Relaxed structures from a DFT study of one He atom in amorphous Ga2O3

They can include metastable forms, forms that only their symmetry keeps from distorting, and reference structures, such as a clean host or a free molecule. Many lattices were held, and may come from another functional. Learned potentials proposed many of the starting structures, and made any amorphous part.

A cell of the film with one added He (42 Ga, 1 He and 63 O atoms), relaxed in r2SCAN+rVV10:
106
Lattice="10.7767 0.0736 0.2596 0.0737 10.7479 0.222 0.2595 0.2242 10.6648" pbc="T T T"
Ga 5.089 0.129 0.181
Ga 2.946 7.807 0.239
O 7.656 2.43 0.339
Ga 7.17 6.998 0.491
O 1.93 3.075 0.835
O 5.476 6.385 0.839
O 10.185 9.263 0.896
Ga 10.04 5.492 1.332
Ga 8.26 9.883 1.332
O 5.187 3.556 1.609
O 6.407 10.223 1.645
Ga 8.764 2.385 1.792
O 10.027 3.738 1.842
O 4.128 0.611 1.947
O 2.244 8.069 1.908
O 7.857 8.052 1.896
Ga 0.413 8.398 1.913
O 8.936 0.553 2.118
He 6.55 1.527 2.309
Ga 5.238 5.268 2.28
Ga 0.947 3.12 2.361
O 10.5 6.79 2.532
Ga 4.298 2.302 2.691
O 5.061 8.18 3.055
Ga 5.104 10.043 3.115
O 0.414 1.571 3.245
O 3.767 5.693 3.236
O 7.959 2.987 3.379
O 6.701 5.745 3.374
Ga 6.83 7.631 3.396
O 0.915 4.604 3.484
Ga 3.274 7.546 3.475
O 2.765 2.837 3.594
Ga 9.864 0.312 3.749
O 10.774 9.409 3.677
O 5.397 2.266 4.253
Ga 2.592 4.623 4.253
Ga 7.884 4.58 4.285
Ga 10.864 6.257 4.323
O 2.767 9.173 4.287
O 1.865 6.71 4.573
O 9.116 5.8 4.744
O 8.268 0.477 4.754
Ga 1.488 1.588 4.836
Ga 7.246 2.041 4.942
O 7.633 8.372 4.859
Ga 0.964 8.988 5.018
O 5.314 10.216 4.955
O 2.926 0.636 5.472
O 0.304 10.781 5.472
Ga 4.628 1.275 5.632
O 10.477 7.656 5.732
O 0.82 2.984 5.785
O 7.672 3.625 5.86
Ga 8.713 7.254 5.928
O 4.234 7.502 5.937
O 2.983 4.846 6.032
Ga 3.669 9.421 5.966
Ga 7.145 9.976 5.962
O 6.399 0.973 6.408
Ga 2.579 6.706 6.365
O 1.898 8.627 6.652
O 5.663 5.06 6.901
Ga 10.047 0.253 7.04
Ga 5.76 6.965 7.003
O 6.332 8.78 7.129
O 4.397 2.3 7.227
Ga 4.141 4.097 7.235
O 7.674 6.443 7.186
O 8.686 9.847 7.229
Ga 10.796 3.405 7.597
Ga 7.404 4.488 7.593
O 4.081 10.037 7.765
O 9.757 1.852 7.864
O 1.606 6.416 7.918
O 9.403 4.596 8.145
Ga 5.839 1.571 8.203
Ga 0.903 8.193 8.221
O 0.302 10.072 8.352
O 7.274 2.724 8.498
O 1.291 3.603 8.677
O 4.881 7.325 8.678
O 9.879 7.767 8.801
Ga 5.578 9.094 8.814
O 3.767 4.587 8.945
Ga 8.599 9.174 8.928
Ga 2.952 10.228 9.159
Ga 9.732 5.987 9.289
O 6.275 10.753 9.329
Ga 2.088 5.285 9.383
Ga 8.725 1.9 9.459
O 6.498 4.931 9.557
O 1.987 8.699 9.667
Ga 4.9 5.87 9.808
O 7.217 8.34 9.751
O 1.906 0.693 9.852
O 5.106 2.041 10.067
Ga 1.401 2.475 10.12
O 8.822 10.7 10.119
O 0.462 5.774 10.166
Ga 10.928 10.805 10.364
O 10.401 1.878 10.531
Ga 6.279 3.391 10.532
O 4.311 9.554 10.476
O 3.232 6.242 10.679
O 8.757 5.977 10.937

A cell of the film with one added He (42 Ga, 1 He and 63 O atoms), relaxed in r2SCAN+rVV10:
106
Lattice="10.7767 0.0736 0.2596 0.0737 10.7479 0.222 0.2595 0.2242 10.6648" pbc="T T T"
Ga 5.087 0.121 0.202
Ga 2.959 7.776 0.253
O 7.588 2.319 0.365
Ga 7.175 6.996 0.496
O 1.883 3.073 0.839
O 5.494 6.358 0.856
O 10.172 9.233 0.896
Ga 10.049 5.465 1.32
Ga 8.252 9.877 1.352
He 7.417 4.435 1.541
O 5.146 3.531 1.605
O 6.432 10.343 1.714
Ga 8.704 2.331 1.816
O 4.085 0.573 1.947
O 9.96 3.712 1.854
O 2.235 8.045 1.911
O 7.805 8.061 1.915
Ga 0.407 8.376 1.91
O 8.966 0.521 2.13
Ga 5.206 5.245 2.289
Ga 0.894 3.09 2.36
O 10.495 6.763 2.524
Ga 4.292 2.261 2.683
O 5.044 8.182 3.043
Ga 5.108 10.049 3.136
O 3.735 5.677 3.232
O 0.409 1.539 3.253
O 7.901 2.938 3.39
O 6.638 5.722 3.437
Ga 6.793 7.602 3.421
O 0.897 4.571 3.483
Ga 3.258 7.532 3.478
O 2.767 2.802 3.606
O 10.766 9.368 3.683
Ga 9.868 0.272 3.771
O 5.408 2.176 4.22
Ga 2.577 4.585 4.249
Ga 7.849 4.543 4.303
Ga 10.847 6.229 4.315
O 2.753 9.147 4.303
O 1.849 6.682 4.576
O 9.094 5.764 4.726
O 8.265 0.43 4.761
Ga 1.493 1.557 4.834
Ga 7.239 1.989 4.946
O 7.618 8.335 4.875
Ga 0.955 8.945 5.022
O 5.3 10.173 4.98
O 2.919 0.603 5.49
O 0.3 10.744 5.475
Ga 4.626 1.234 5.627
O 10.464 7.612 5.727
O 0.807 2.944 5.784
O 7.655 3.582 5.872
Ga 8.703 7.209 5.926
O 2.978 4.812 6.028
O 4.223 7.474 5.953
Ga 3.653 9.394 5.989
Ga 7.148 9.938 5.976
O 6.397 0.936 6.416
Ga 2.567 6.668 6.364
O 1.889 8.594 6.656
O 5.661 5.036 6.917
Ga 10.051 0.23 7.049
Ga 5.753 6.941 7.015
O 6.329 8.753 7.147
O 4.4 2.275 7.21
Ga 4.136 4.069 7.236
O 7.673 6.413 7.198
O 8.691 9.821 7.239
Ga 10.794 3.362 7.603
Ga 7.404 4.463 7.602
O 4.071 10.012 7.792
O 9.729 1.825 7.864
O 1.614 6.386 7.932
O 9.412 4.571 8.141
Ga 5.827 1.539 8.202
Ga 0.921 8.179 8.234
O 0.327 10.066 8.36
O 7.255 2.701 8.514
O 1.312 3.555 8.663
O 4.884 7.301 8.694
O 9.9 7.755 8.777
Ga 5.573 9.075 8.83
Ga 8.602 9.139 8.93
O 3.785 4.554 8.953
Ga 2.952 10.215 9.196
Ga 9.775 5.976 9.261
Ga 2.11 5.243 9.39
O 6.276 10.736 9.351
Ga 8.699 1.86 9.469
O 6.511 4.898 9.589
O 1.997 8.672 9.684
Ga 4.918 5.846 9.818
O 7.211 8.328 9.756
O 1.896 0.662 9.9
O 5.052 2.01 10.053
Ga 1.382 2.447 10.123
O 8.819 10.664 10.125
O 0.483 5.712 10.162
Ga 10.912 10.786 10.373
O 10.379 1.861 10.521
Ga 6.239 3.339 10.526
O 4.323 9.527 10.5
O 3.25 6.211 10.691
O 8.816 6.06 10.893

A cell of the film with one added He (42 Ga, 1 He and 63 O atoms), relaxed in r2SCAN+rVV10:
106
Lattice="10.8116 -0.0692 -0.0352 -0.0692 10.5861 -0.1108 -0.0352 -0.1108 10.7491" pbc="T T T"
O 6.133 0.892 0.107
Ga 9.809 0.429 0.24
Ga 6.973 2.66 0.248
Ga 1.014 3.128 0.175
O 10.665 9.252 0.241
O 4.455 6.507 0.271
Ga 2.599 6.417 0.538
O 8.537 1.755 0.815
O 1.447 4.997 0.771
Ga 8.079 5.564 1.009
O 7.876 9.724 0.993
O 4.01 2.176 1.283
O 7.131 7.135 1.291
Ga 4.831 0.383 1.413
Ga 5.315 7.422 1.644
O 1.895 9.834 1.633
O 6.491 3.747 1.747
O 4.743 9.144 1.989
O 0.655 2.987 2.085
O 10.096 0.311 2.201
O 2.719 7.203 2.239
Ga 8.097 8.4 2.337
Ga 0.18 9.343 2.292
Ga 7.96 0.681 2.38
Ga 4.709 3.482 2.385
O 9.853 7.736 2.437
Ga 1.489 4.562 2.585
O 3.321 4.638 2.729
O 8.677 5.07 2.691
O 6.119 0.914 2.787
Ga 2.977 9.05 2.95
Ga 10.367 1.918 3.108
O 5.379 6.376 3.237
Ga 7.453 3.71 3.44
O 8.562 2.205 3.513
O 8.12 9.858 3.563
O 3.645 0.283 3.664
Ga 3.563 6.333 3.709
Ga 9.662 6.332 3.718
O 0.559 5.459 3.855
O 1.125 9.019 3.864
O 5.56 3.532 4.046
O 7.874 7.409 4.199
Ga 5.394 0.284 4.345
O 3.539 8.123 4.507
O 0.5 1.285 4.554
Ga 2.346 1.11 4.73
Ga 6.499 6.268 4.747
O 7.573 4.748 5.105
O 2.936 2.722 5.192
O 2.903 5.578 5.235
Ga 7.787 9.205 5.226
O 5.922 9.423 5.223
Ga 4.662 2.986 5.571
O 10.129 6.495 5.554
Ga 1.081 5.804 5.713
Ga 1.167 9.037 5.66
O 5.66 1.436 5.792
O 9.931 3.01 6.043
Ga 4.599 8.355 5.976
O 2.421 10.403 5.965
O 5.323 6.641 6.119
Ga 10.324 1.223 6.158
O 8.466 0.391 6.436
O 10.595 9.919 6.445
Ga 8.473 3.896 6.481
O 1.552 7.537 6.646
O 8.132 8.345 6.828
Ga 3.647 5.491 6.903
Ga 6.921 1.173 7.131
O 4.707 4.008 7.111
Ga 9.254 6.899 7.103
O 1.633 4.883 7.266
O 0.911 1.708 7.497
O 7.297 2.959 7.605
O 3.911 8.879 7.599
O 8.981 5.207 7.724
Ga 9.306 9.57 7.736
Ga 2.242 0.48 7.776
Ga 1.227 3.381 8.165
O 3.872 1.15 8.324
Ga 2.317 7.903 8.314
O 6.417 -0.048 8.354
O 3.605 6.475 8.445
O 10.099 7.895 8.401
Ga 6.029 4.106 8.45
O 6.466 5.816 8.778
O 1.666 9.661 8.794
Ga 4.631 10.092 8.825
O 8.784 10.382 9.29
O 10.676 3.495 9.429
Ga 9.337 4.69 9.449
Ga 5.193 6.929 9.355
He 7.889 7.694 9.565
O 2.405 3.067 9.665
O 5.619 8.68 9.819
O 5.475 3.087 9.853
Ga 3.922 2.061 10.046
O 1.615 7.293 10.018
Ga 7.057 9.962 10.026
Ga 10.579 7.535 10.144
O 7.916 4.128 10.447
O 3.648 0.015 10.568
O 0.652 1.145 10.644
O 9.533 6.11 10.643
Ga 1.687 10.19 10.62

A cell of the film with one added He (42 Ga, 1 He and 63 O atoms), relaxed in r2SCAN+rVV10:
106
Lattice="10.8116 -0.0692 -0.0352 -0.0692 10.5861 -0.1108 -0.0352 -0.1108 10.7491" pbc="T T T"
O 6.138 0.876 0.105
Ga 6.977 2.646 0.242
Ga 1.025 3.135 0.191
Ga 9.813 0.411 0.253
O 4.446 6.514 0.268
O 10.683 9.248 0.254
Ga 2.59 6.424 0.539
O 8.539 1.74 0.807
O 1.445 5.006 0.792
Ga 8.045 5.56 0.987
O 7.871 9.718 1.021
O 4.02 2.171 1.282
O 7.119 7.137 1.282
Ga 4.837 0.38 1.413
Ga 5.308 7.428 1.639
O 1.898 9.849 1.645
O 6.49 3.749 1.732
O 4.742 9.148 1.994
O 0.669 2.979 2.098
O 10.103 0.311 2.207
O 2.718 7.21 2.24
Ga 8.096 8.388 2.348
Ga 0.182 9.34 2.301
Ga 7.962 0.678 2.388
Ga 4.711 3.481 2.386
O 9.855 7.734 2.44
Ga 1.492 4.561 2.599
O 3.325 4.637 2.733
O 8.672 5.076 2.668
O 6.121 0.916 2.789
Ga 2.975 9.055 2.959
Ga 10.372 1.916 3.12
O 5.375 6.377 3.229
Ga 7.461 3.718 3.422
O 8.564 2.21 3.501
O 8.135 9.862 3.573
O 3.641 0.285 3.669
Ga 3.562 6.336 3.707
Ga 9.658 6.325 3.712
O 0.55 5.45 3.864
O 1.124 9.012 3.874
O 5.57 3.535 4.044
O 7.865 7.411 4.185
Ga 5.388 0.282 4.342
O 3.545 8.127 4.509
O 0.505 1.273 4.559
Ga 2.351 1.115 4.739
Ga 6.493 6.27 4.736
O 7.586 4.763 5.085
O 2.941 2.733 5.179
O 2.894 5.593 5.231
Ga 7.78 9.207 5.224
O 5.919 9.426 5.224
Ga 4.666 2.995 5.571
O 10.12 6.505 5.553
Ga 1.073 5.816 5.716
Ga 1.158 9.044 5.669
O 5.641 1.432 5.789
O 9.915 2.999 6.006
Ga 4.6 8.356 5.981
O 2.415 10.408 5.974
O 5.326 6.64 6.117
Ga 10.33 1.226 6.161
O 8.462 0.386 6.449
Ga 8.465 3.888 6.46
O 10.597 9.93 6.47
O 1.545 7.545 6.655
O 8.114 8.335 6.816
Ga 3.639 5.497 6.899
Ga 6.906 1.17 7.12
O 4.697 4.016 7.114
Ga 9.221 6.88 7.099
O 1.649 4.891 7.262
O 0.918 1.733 7.504
O 7.258 2.97 7.555
O 3.913 8.882 7.605
O 8.983 5.183 7.711
Ga 9.285 9.555 7.732
Ga 2.233 0.484 7.787
Ga 1.268 3.398 8.186
O 3.869 1.149 8.328
Ga 2.317 7.905 8.32
O 6.426 -0.04 8.362
Ga 6.031 4.114 8.444
O 3.613 6.48 8.443
O 10.057 7.876 8.401
He 9.236 1.919 8.636
O 6.49 5.817 8.793
O 1.661 9.661 8.803
Ga 4.643 10.095 8.824
O 8.785 10.288 9.328
Ga 9.345 4.709 9.448
Ga 5.203 6.921 9.355
O 10.738 3.581 9.45
O 2.425 3.071 9.687
O 5.489 3.078 9.843
O 5.645 8.663 9.811
Ga 3.936 2.054 10.048
O 1.596 7.282 10.01
Ga 7.064 9.924 10.046
Ga 10.557 7.543 10.138
O 7.933 4.105 10.435
O 3.654 0.002 10.569
O 0.644 1.152 10.635
O 9.482 6.141 10.628
Ga 1.689 10.194 10.628

A cell of the film with one added He (42 Ga, 1 He and 63 O atoms), relaxed in r2SCAN+rVV10:
106
Lattice="10.8116 -0.0692 -0.0352 -0.0692 10.5861 -0.1108 -0.0352 -0.1108 10.7491" pbc="T T T"
O 6.133 0.888 0.089
Ga 9.807 0.433 0.238
Ga 1.017 3.131 0.184
O 4.47 6.498 0.25
O 10.672 9.263 0.234
Ga 6.968 2.659 0.25
Ga 2.615 6.429 0.5
O 1.459 5.013 0.737
O 8.536 1.76 0.813
Ga 8.054 5.566 1.016
O 7.89 9.736 0.983
O 4.009 2.173 1.281
O 7.116 7.142 1.291
Ga 4.835 0.381 1.407
Ga 5.295 7.412 1.646
O 1.899 9.823 1.631
O 6.487 3.754 1.748
O 4.756 9.144 1.993
O 0.627 3.042 2.1
O 10.099 0.318 2.203
O 2.771 7.198 2.212
Ga 8.082 8.413 2.325
Ga 0.18 9.349 2.29
Ga 7.961 0.692 2.377
Ga 4.701 3.485 2.387
O 9.836 7.764 2.424
Ga 1.46 4.637 2.554
O 8.675 5.085 2.698
O 6.118 0.923 2.775
O 3.295 4.619 2.751
Ga 2.983 9.04 2.945
Ga 10.374 1.916 3.112
O 5.376 6.362 3.237
Ga 7.457 3.716 3.442
O 8.567 2.211 3.509
O 8.097 9.864 3.558
O 3.651 0.271 3.657
Ga 3.561 6.318 3.716
Ga 9.655 6.37 3.714
O 0.6 5.636 3.798
O 1.125 9.005 3.86
O 5.564 3.541 4.043
O 7.87 7.409 4.193
Ga 5.403 0.278 4.333
O 3.525 8.108 4.51
O 0.512 1.259 4.551
Ga 2.364 1.095 4.732
Ga 6.497 6.263 4.75
He 0.999 3.598 4.937
O 7.567 4.742 5.118
O 2.891 5.571 5.246
Ga 7.772 9.195 5.22
O 5.908 9.41 5.211
O 3.008 2.655 5.268
Ga 4.723 2.979 5.589
O 10.099 6.465 5.571
Ga 1.079 5.872 5.713
Ga 1.169 9.045 5.655
O 5.723 1.432 5.769
Ga 4.597 8.341 5.976
O 2.432 10.388 5.969
O 9.871 2.951 6.057
O 5.323 6.634 6.119
Ga 10.326 1.192 6.16
O 8.466 0.355 6.44
Ga 8.449 3.879 6.498
O 10.597 9.904 6.453
O 1.537 7.552 6.657
O 8.107 8.33 6.819
Ga 3.61 5.455 6.924
Ga 6.937 1.16 7.138
O 4.724 4.012 7.124
Ga 9.206 6.875 7.116
O 1.619 4.886 7.264
O 0.92 1.71 7.488
O 7.284 2.946 7.63
O 3.92 8.872 7.607
O 8.99 5.176 7.732
Ga 9.283 9.558 7.726
Ga 2.26 0.491 7.772
Ga 1.217 3.381 8.171
O 6.424 -0.068 8.348
O 3.891 1.149 8.329
Ga 2.327 7.913 8.317
O 3.61 6.472 8.448
O 10.03 7.883 8.42
Ga 6.038 4.119 8.467
O 6.506 5.829 8.771
O 1.669 9.672 8.788
Ga 4.642 10.088 8.831
Ga 5.219 6.928 9.341
O 8.791 10.394 9.282
O 10.674 3.493 9.44
Ga 9.333 4.689 9.464
O 2.402 3.06 9.662
O 5.652 8.666 9.815
O 5.466 3.109 9.87
Ga 3.926 2.064 10.047
O 1.6 7.304 10.006
Ga 7.071 9.95 10.017
Ga 10.556 7.542 10.149
O 7.908 4.128 10.453
O 3.652 -0.002 10.569
O 9.507 6.121 10.648
Ga 1.686 10.187 10.618
O 0.658 1.151 10.666

A cell of the film with one added He (42 Ga, 1 He and 63 O atoms), relaxed in r2SCAN+rVV10:
106
Lattice="10.8116 -0.0692 -0.0352 -0.0692 10.5861 -0.1108 -0.0352 -0.1108 10.7491" pbc="T T T"
O 6.167 0.886 0.076
Ga 9.814 0.444 0.249
Ga 6.981 2.657 0.236
Ga 0.974 3.17 0.153
O 4.451 6.533 0.245
O 10.659 9.273 0.246
Ga 2.593 6.462 0.494
O 1.455 5.037 0.728
O 8.543 1.769 0.843
Ga 8.048 5.551 0.998
O 7.905 9.738 0.975
O 4.074 2.192 1.247
O 7.114 7.133 1.273
Ga 4.874 0.383 1.384
Ga 5.299 7.416 1.644
O 1.919 9.759 1.585
O 6.503 3.77 1.728
O 0.453 3.141 2.025
O 4.761 9.147 1.981
O 10.114 0.324 2.221
O 2.732 7.194 2.22
Ga 8.114 8.395 2.269
Ga 0.194 9.345 2.279
Ga 7.977 0.679 2.389
He 2.068 1.506 2.375
Ga 4.71 3.516 2.358
O 9.857 7.743 2.445
Ga 1.439 4.62 2.539
O 3.27 4.597 2.741
O 8.675 5.07 2.678
O 6.136 0.915 2.774
Ga 2.995 9.051 2.942
Ga 10.358 1.949 3.105
O 5.347 6.332 3.209
Ga 7.46 3.697 3.427
O 8.554 2.19 3.549
O 8.113 9.821 3.55
O 3.665 0.281 3.673
Ga 3.533 6.309 3.699
Ga 9.657 6.327 3.709
O 0.568 5.515 3.849
O 1.149 9.06 3.848
O 5.555 3.559 4.026
O 7.823 7.341 4.157
Ga 5.411 0.305 4.342
O 0.535 1.355 4.541
O 3.535 8.102 4.489
Ga 2.373 1.113 4.747
Ga 6.451 6.19 4.725
O 7.575 4.724 5.093
Ga 7.71 9.021 5.117
O 2.894 5.578 5.242
O 5.898 9.424 5.209
O 2.975 2.703 5.26
O 10.113 6.531 5.547
Ga 4.705 2.996 5.576
Ga 1.161 9.055 5.646
Ga 1.071 5.829 5.718
O 5.742 1.467 5.768
O 10.029 3.123 6.027
Ga 4.581 8.348 5.963
O 2.448 10.396 5.963
O 5.327 6.642 6.109
Ga 10.364 1.306 6.156
O 10.628 9.96 6.412
Ga 8.527 3.933 6.471
O 8.59 0.559 6.565
O 1.544 7.558 6.642
O 8.133 8.413 6.776
Ga 3.633 5.479 6.915
Ga 6.976 1.23 7.141
O 4.744 4.033 7.11
Ga 9.244 6.962 7.101
O 1.644 4.92 7.279
O 0.933 1.733 7.502
O 7.338 3.02 7.602
O 3.928 8.892 7.597
O 8.992 5.263 7.709
Ga 9.284 9.688 7.665
Ga 2.26 0.499 7.76
Ga 1.223 3.412 8.157
O 6.444 -0.025 8.319
O 3.888 1.172 8.311
Ga 2.327 7.929 8.301
O 3.621 6.497 8.438
O 10.028 7.979 8.399
Ga 6.071 4.144 8.451
O 6.511 5.853 8.791
O 1.676 9.687 8.784
Ga 4.664 10.123 8.802
Ga 5.217 6.95 9.341
O 8.805 10.415 9.291
O 10.659 3.528 9.401
Ga 9.323 4.737 9.432
O 2.393 3.082 9.663
O 5.493 3.099 9.831
O 5.669 8.693 9.786
Ga 3.925 2.09 10.025
O 1.583 7.313 9.978
Ga 7.096 9.957 9.992
Ga 10.544 7.577 10.114
O 7.925 4.123 10.429
O 3.671 0.025 10.555
O 9.49 6.157 10.625
Ga 1.705 10.205 10.602
O 0.668 1.168 10.683

A cell of the film with one added He (42 Ga, 1 He and 63 O atoms), relaxed in r2SCAN+rVV10:
106
Lattice="10.8116 -0.0692 -0.0352 -0.0692 10.5861 -0.1108 -0.0352 -0.1108 10.7491" pbc="T T T"
O 6.15 0.85 0.135
Ga 0.999 3.124 0.174
Ga 9.807 0.416 0.261
Ga 6.975 2.617 0.254
He 3.999 4.433 0.272
O 4.37 6.668 0.261
O 10.657 9.24 0.27
Ga 2.525 6.476 0.548
O 1.438 4.999 0.774
O 8.541 1.74 0.858
Ga 8.04 5.533 0.996
O 7.886 9.705 0.998
O 4.016 2.14 1.292
O 7.1 7.11 1.282
Ga 4.836 0.363 1.424
O 1.903 9.814 1.633
Ga 5.297 7.435 1.655
O 6.468 3.711 1.751
O 4.734 9.146 2.028
O 0.625 2.985 2.077
O 10.089 0.283 2.233
O 2.643 7.19 2.271
Ga 8.108 8.363 2.286
Ga 0.182 9.315 2.295
Ga 7.963 0.648 2.406
Ga 4.689 3.441 2.419
O 9.848 7.704 2.459
Ga 1.46 4.555 2.583
O 8.664 5.032 2.669
O 6.126 0.906 2.809
O 3.287 4.588 2.77
Ga 2.963 9.049 2.982
Ga 10.368 1.898 3.114
O 5.321 6.343 3.213
Ga 7.455 3.666 3.434
O 8.565 2.169 3.554
O 8.101 9.793 3.57
O 3.642 0.287 3.687
Ga 3.51 6.303 3.712
Ga 9.643 6.281 3.716
O 0.53 5.428 3.872
O 1.121 9.03 3.872
O 5.552 3.55 4.072
O 7.802 7.309 4.158
Ga 5.392 0.289 4.366
O 3.513 8.09 4.516
O 0.512 1.315 4.571
Ga 6.427 6.152 4.722
Ga 2.349 1.106 4.759
O 7.585 4.708 5.091
Ga 7.675 8.982 5.122
O 5.873 9.404 5.23
O 2.959 2.695 5.274
O 2.864 5.572 5.256
Ga 4.688 2.97 5.615
O 10.085 6.493 5.558
Ga 1.038 5.79 5.732
Ga 1.136 9.031 5.668
O 5.72 1.442 5.8
Ga 4.567 8.313 5.983
O 2.425 10.373 5.972
O 10.023 3.101 6.066
O 5.318 6.608 6.118
Ga 10.339 1.279 6.181
O 10.602 9.932 6.438
Ga 8.515 3.916 6.484
O 8.57 0.547 6.6
O 1.504 7.527 6.662
O 8.1 8.386 6.784
Ga 3.585 5.443 6.932
O 4.711 4.012 7.143
Ga 9.21 6.933 7.109
Ga 6.958 1.222 7.174
O 1.624 4.881 7.291
O 0.915 1.697 7.52
O 7.315 3.017 7.605
O 3.91 8.845 7.616
O 8.959 5.241 7.735
Ga 9.245 9.665 7.681
Ga 2.232 0.454 7.779
Ga 1.219 3.37 8.174
O 3.867 1.123 8.309
Ga 2.29 7.889 8.318
O 6.43 -0.027 8.354
O 9.985 7.956 8.41
Ga 6.043 4.12 8.473
O 3.586 6.461 8.453
O 1.659 9.647 8.81
Ga 4.65 10.083 8.806
O 6.465 5.819 8.868
Ga 5.173 6.949 9.349
O 8.787 10.38 9.317
O 10.667 3.504 9.432
Ga 9.319 4.694 9.448
O 2.395 3.024 9.667
O 5.511 2.991 9.805
O 5.666 8.679 9.788
Ga 3.923 2.016 10.037
O 1.532 7.267 9.986
Ga 7.077 9.94 10.018
Ga 10.503 7.557 10.119
O 7.913 4.087 10.448
O 3.66 -0.005 10.562
O 9.47 6.126 10.633
Ga 1.692 10.188 10.627
O 0.646 1.135 10.664

A cell of the film with one added He (42 Ga, 1 He and 63 O atoms), relaxed in r2SCAN+rVV10:
106
Lattice="10.5724 -0.0735 -0.2664 -0.0715 10.5993 0.0797 -0.2648 0.0757 10.5738" pbc="T T T"
O 10.17 0.239 0.218
Ga 7.938 7.075 0.187
Ga 1.082 9.785 0.234
O 2.273 5.371 0.375
O 9.326 5.807 0.413
O 6.74 2.855 0.521
O 4.286 7.089 0.543
O 8.432 8.78 0.507
O 5.052 9.762 0.641
Ga 3.124 1.486 0.928
O 9.358 2.639 0.947
Ga 0.736 6.524 0.904
O 2.024 2.932 1.14
Ga 6.145 4.521 1.083
O 6.662 6.404 1.309
Ga 7.817 1.643 1.48
O 0.718 8.322 1.517
O 2.186 10.545 1.535
Ga 9.546 4.266 1.772
O 4.56 4.078 2.004
Ga 9.413 9.257 2.054
Ga 2.499 4.431 2.231
O 4.38 1.339 2.312
O 0.574 5.179 2.275
Ga 4.354 7.115 2.343
Ga 4.722 10.156 2.386
O 8.55 0.312 2.545
O 7.814 4.577 2.488
O 2.89 6.193 2.818
O 8.926 7.645 2.987
O 3.695 8.752 2.966
Ga 7.449 6.428 3.056
Ga 1.852 9.271 3.071
O 6.913 2.109 3.287
Ga 5.057 2.814 3.338
O 6.134 9.783 3.546
O 0.146 10.047 3.463
O 9.59 3.054 3.695
O 5.724 6.972 3.65
Ga 10.119 1.023 3.75
O 2.332 4.081 4.141
Ga 7.28 0.485 4.231
Ga 7.793 3.731 4.25
O 1.262 7.822 4.33
O 5.881 4.255 4.354
Ga 10.011 6.981 4.422
Ga 2.11 6.024 4.488
O 1.148 1.829 4.649
O 8.258 5.849 4.692
Ga 5.75 8.431 4.747
O 2.454 10.123 4.85
O 4.495 2.026 4.942
Ga 0.606 3.636 4.969
O 8.913 0.43 5.082
O 0.418 5.532 5.136
Ga 2.84 1.279 5.233
Ga 4.96 4.974 5.737
O 3.533 6.142 5.713
Ga 1.127 9.192 5.78
O 6.374 0.444 5.929
O 9.925 8.24 5.858
O 7.262 8.366 5.92
O 7.624 3.048 6.006
O 4.703 8.78 6.196
Ga 5.919 2.199 6.37
Ga 7.871 6.617 6.368
Ga 9.142 9.821 6.548
O 0.051 3.084 6.779
O 6.121 6.036 6.781
Ga 3.612 7.524 6.935
O 0.36 10.558 6.944
O 2.748 1.699 7.092
O 4.904 3.688 7.059
O 1.883 8.115 7.098
O 9.119 5.485 7.182
Ga 6.196 9.581 7.2
Ga 8.963 3.472 7.288
Ga 0.934 1.606 7.548
He 1.371 5.519 7.468
O 7.923 9.829 7.95
O 5.743 1.758 8.3
Ga 3.858 2.667 8.322
O 8.809 1.89 8.512
Ga 6.303 5.434 8.51
O 3.974 7.058 8.642
O 7.608 4.125 8.682
Ga 0.948 8.218 8.661
O 5.173 9.572 8.749
O 2.898 4.154 8.895
Ga 9.312 5.619 9.042
O 7.55 6.806 8.965
O 10.271 9.341 9.016
O 1.077 1.87 9.399
Ga 7.164 2.459 9.351
O 10.256 3.984 9.364
O 0.27 6.773 9.551
Ga 8.585 10.063 9.675
Ga 5.366 0.458 9.796
O 2.221 9.065 9.758
O 3.857 1.597 9.942
O 5.245 4.946 9.905
Ga 3.546 5.731 9.891
Ga 4.01 8.592 9.936
Ga 9.983 2.061 9.993
Ga 1.468 3.822 9.976
O 7.206 0.706 10.334
